Relaxed crystal structures

SrCa5O6 (C2/m), relaxed in PBE0:
{"group": "C2/m", "cell": {"a": 5.954, "b": 10.316, "c": 5.949, "beta": 109.48}, "sites": [["Sr", "2a", 0, 0, 0], ["Ca", "2d", 0, 0.5, 0.5], ["Ca", "4g", 0, 0.3334, 0], ["Ca", "4h", 0, 0.1685, 0.5], ["O", "4i", 0.2579, 0, 0.7436], ["O", "8j", 0.2435, 0.3282, 0.7464]]}

Sr2AlTaO6 (Fm-3m), relaxed in PBE0:
{"group": "Fm-3m", "cell": {"a": 7.779}, "sites": [["Sr", "8c", 0.25, 0.25, 0.25], ["Ta", "4a", 0, 0, 0], ["Al", "4b", 0.5, 0.5, 0.5], ["O", "24e", 0.2539, 0, 0]]}

Sr2LaTa3O11 (Pn-3), relaxed in PBE0:
{"group": "Pn-3", "origin": 2, "cell": {"a": 9.782}, "sites": [["Sr", "8e", 0.3768, 0.3768, 0.3768], ["La", "4b", 0, 0, 0], ["Ta", "12g", 0.404, 0.75, 0.25], ["O", "8e", 0.1336, 0.1336, 0.1336], ["O", "12f", 0.6213, 0.25, 0.25], ["O", "24h", 0.6024, 0.2476, 0.5445]]}

BaSrGaTaO6 (F-43m), relaxed in PBE0:
{"group": "F-43m", "cell": {"a": 7.97}, "sites": [["Sr", "4c", 0.25, 0.25, 0.25], ["Ba", "4d", 0.75, 0.75, 0.75], ["Ta", "4a", 0, 0, 0], ["Ga", "4b", 0.5, 0.5, 0.5], ["O", "24f", 0.2488, 0, 0]]}

BaSrGaNbO6 (F-43m), relaxed in PBE0:
{"group": "F-43m", "cell": {"a": 7.962}, "sites": [["Sr", "4c", 0.25, 0.25, 0.25], ["Ba", "4d", 0.75, 0.75, 0.75], ["Nb", "4a", 0, 0, 0], ["Ga", "4b", 0.5, 0.5, 0.5], ["O", "24f", 0.2486, 0, 0]]}

BaSrTiSnO6 (F-43m), relaxed in PBE0:
{"group": "F-43m", "cell": {"a": 8.024}, "sites": [["Sr", "4c", 0.25, 0.25, 0.25], ["Ba", "4d", 0.75, 0.75, 0.75], ["Ti", "4a", 0, 0, 0], ["Sn", "4b", 0.5, 0.5, 0.5], ["O", "24f", 0.2441, 0, 0]]}

SrAcGaTiO6 (F-43m), relaxed in r2SCAN:
{"group": "F-43m", "cell": {"a": 7.85}, "sites": [["Sr", "4c", 0.25, 0.25, 0.25], ["Ac", "4d", 0.75, 0.75, 0.75], ["Ti", "4a", 0, 0, 0], ["Ga", "4b", 0.5, 0.5, 0.5], ["O", "24f", 0.2486, 0, 0]]}

SrAcGaTiO6 (F-43m), relaxed in PBE0:
{"group": "F-43m", "cell": {"a": 7.83}, "sites": [["Sr", "4c", 0.25, 0.25, 0.25], ["Ac", "4d", 0.75, 0.75, 0.75], ["Ti", "4a", 0, 0, 0], ["Ga", "4b", 0.5, 0.5, 0.5], ["O", "24f", 0.248, 0, 0]]}

SrAcGaTiO6 (R3), no spin, relaxed in PBE0:
{"group": "R3", "cell": {"a": 5.543, "c": 13.545}, "sites": [["Ti", "3a", 0, 0, 0], ["Ga", "3a", 0, 0, 0.5001], ["Sr", "3a", 0, 0, 0.2501], ["Ac", "3a", 0, 0, 0.75], ["O", "9b", 0.6696, 0.8593, 0.0828], ["O", "9b", 0.3304, 0.1413, 0.9175]]}

Sr2TiGeO6 (Fm-3m), relaxed in PBE0:
{"group": "Fm-3m", "cell": {"a": 7.683}, "sites": [["Sr", "8c", 0.25, 0.25, 0.25], ["Ti", "4a", 0, 0, 0], ["Ge", "4b", 0.5, 0.5, 0.5], ["O", "24e", 0.2534, 0, 0]]}

SrAcGaTiO6 (P4/nmm), relaxed in PBE0:
{"group": "P4/nmm", "origin": 2, "cell": {"a": 5.536, "c": 7.849}, "sites": [["Ac", "2a", 0.75, 0.25, 0], ["Sr", "2b", 0.75, 0.25, 0.5], ["Ti", "2c", 0.25, 0.25, 0.2601], ["Ga", "2c", 0.25, 0.25, 0.7466], ["O", "2c", 0.25, 0.25, 0.001], ["O", "2c", 0.25, 0.25, 0.4982], ["O", "8j", 0.0021, 0.0021, 0.2451]]}

SrAcGaTiO6 (P21/m), relaxed in PBE0:
{"group": "P2_1/m", "cell": {"a": 5.545, "b": 5.536, "c": 7.843, "beta": 90}, "sites": [["Ac", "2e", 0.7506, 0.25, 0], ["Sr", "2e", 0.7515, 0.25, 0.4998], ["Ti", "2e", 0.2496, 0.25, 0.2605], ["Ga", "2e", 0.2502, 0.25, 0.7465], ["O", "2e", 0.2257, 0.25, 0.001], ["O", "2e", 0.2759, 0.25, 0.4982], ["O", "4f", 0.0028, 0.0022, 0.2581], ["O", "4f", 0.4981, 0.0024, 0.2328]]}

SrAcGaTiO6 (P42/mmc), relaxed in PBE0:
{"group": "P4_2/mmc", "cell": {"a": 5.537, "c": 7.844}, "sites": [["Ac", "2e", 0, 0, 0.25], ["Sr", "2f", 0.5, 0.5, 0.25], ["Ti", "2c", 0, 0.5, 0], ["Ga", "2d", 0, 0.5, 0.5], ["O", "4i", 0, 0.5, 0.2479], ["O", "8q", 0.2438, 0.2477, 0]]}

BaSr7Ac8Ga8Ti8O48 (F-43m), no spin, relaxed in PBE0:
{"group": "F-43m", "cell": {"a": 15.68}, "sites": [["Ba", "4a", 0, 0, 0], ["Sr", "4b", 0.5, 0.5, 0.5], ["Sr", "24g", -0.0001, 0.25, 0.25], ["Ac", "24f", 0.2505, 0, 0], ["Ac", "4c", 0.25, 0.25, 0.25], ["Ac", "4d", 0.75, 0.75, 0.75], ["Ti", "16e", 0.1258, 0.1258, 0.1258], ["Ti", "16e", 0.6252, 0.6252, 0.6252], ["Ga", "16e", 0.375, 0.375, 0.375], ["Ga", "16e", 0.8747, 0.8747, 0.8747], ["O", "48h", 0.1265, 0.1265, 0.0012], ["O", "48h", 0.1253, 0.1253, 0.2492], ["O", "48h", 0.625, 0.625, 0.501], ["O", "48h", 0.6252, 0.6252, 0.7488]]}

BaSr7Ac8Ga8Ti8O48 (F-43m), relaxed in PBE0:
{"group": "F-43m", "cell": {"a": 15.68}, "sites": [["Ba", "4a", 0, 0, 0], ["Sr", "4b", 0.5, 0.5, 0.5], ["Sr", "24g", -0.0001, 0.25, 0.25], ["Ac", "24f", 0.2505, 0, 0], ["Ac", "4c", 0.25, 0.25, 0.25], ["Ac", "4d", 0.75, 0.75, 0.75], ["Ti", "16e", 0.1257, 0.1257, 0.1257], ["Ti", "16e", 0.6252, 0.6252, 0.6252], ["Ga", "16e", 0.375, 0.375, 0.375], ["Ga", "16e", 0.8747, 0.8747, 0.8747], ["O", "48h", 0.1265, 0.1265, 0.0012], ["O", "48h", 0.1253, 0.1253, 0.2492], ["O", "48h", 0.625, 0.625, 0.501], ["O", "48h", 0.6252, 0.6252, 0.7488]]}
